Relaxed surfaces of CrGaSiO5 (Pnnm)

Miller indices refer to the conventional cell with roughly a = 8.0 Å, b = 8.1 Å, c = 5.8 Å. A slab's termination, or an adsorbate's site, needn't be the most stable one. Unless it was free, the lattice is the bulk crystal's, which may come from another functional.

A (110) slab (8 Cr, 8 Ga, 40 O and 8 Si atoms), relaxed in r2SCAN:
64
Lattice="5.7327 0 0 0 11.3453 0 0 0 27.2572" pbc="T T F"
O 1.322 0.383 7.344
O 4.41 0.383 7.344
O 0 9.431 7.955
Si 0 11.084 7.983
Ga 2.866 0.922 8.071
O 2.866 2.588 8.924
Ga 0 8.555 9.504
O 0 0.076 9.651
O 2.866 0.087 9.754
O 0 6.743 10.006
O 2.866 6.869 10.31
O 1.507 9.196 10.437
O 4.226 9.196 10.437
Si 2.866 2.638 10.52
Cr 1.392 5.594 10.734
Cr 4.34 5.594 10.734
O 0 4.318 10.888
O 2.866 4.271 10.918
Si 2.866 8.42 10.85
Cr 1.448 11.207 10.932
Cr 4.285 11.207 10.932
O 1.536 1.935 11.264
O 4.197 1.935 11.264
Ga 0 2.714 12.001
O 2.866 10.981 12.248
O 0 10.741 12.276
O 2.866 8.324 12.47
O 1.321 6.034 12.637
O 4.412 6.034 12.637
O 0 3.84 13.531
Si 0 5.455 13.456
Ga 2.866 6.797 13.565
O 0 1.502 13.727
Ga 2.866 9.89 13.692
Si 0 11.233 13.802
O 1.321 10.654 14.621
O 4.412 10.654 14.621
O 2.866 8.364 14.787
O 2.866 5.706 15.01
O 0 5.947 14.981
Ga 0 2.628 15.257
O 1.536 3.407 15.993
O 4.197 3.407 15.994
O 2.866 1.072 16.339
Cr 1.448 5.481 16.325
Cr 4.285 5.481 16.325
O 0 1.025 16.369
Si 2.866 8.268 16.407
Cr 1.392 11.094 16.523
Cr 4.34 11.094 16.523
Si 2.866 2.704 16.738
O 1.507 7.491 16.82
O 4.226 7.491 16.82
O 2.866 9.819 16.947
O 0 9.944 17.252
O 2.866 5.255 17.503
O 0 5.267 17.607
Ga 0 8.132 17.753
O 2.866 2.755 18.333
Ga 2.866 4.421 19.186
Si 0 5.603 19.274
O 0 7.257 19.303
O 1.322 4.959 19.913
O 4.41 4.96 19.913
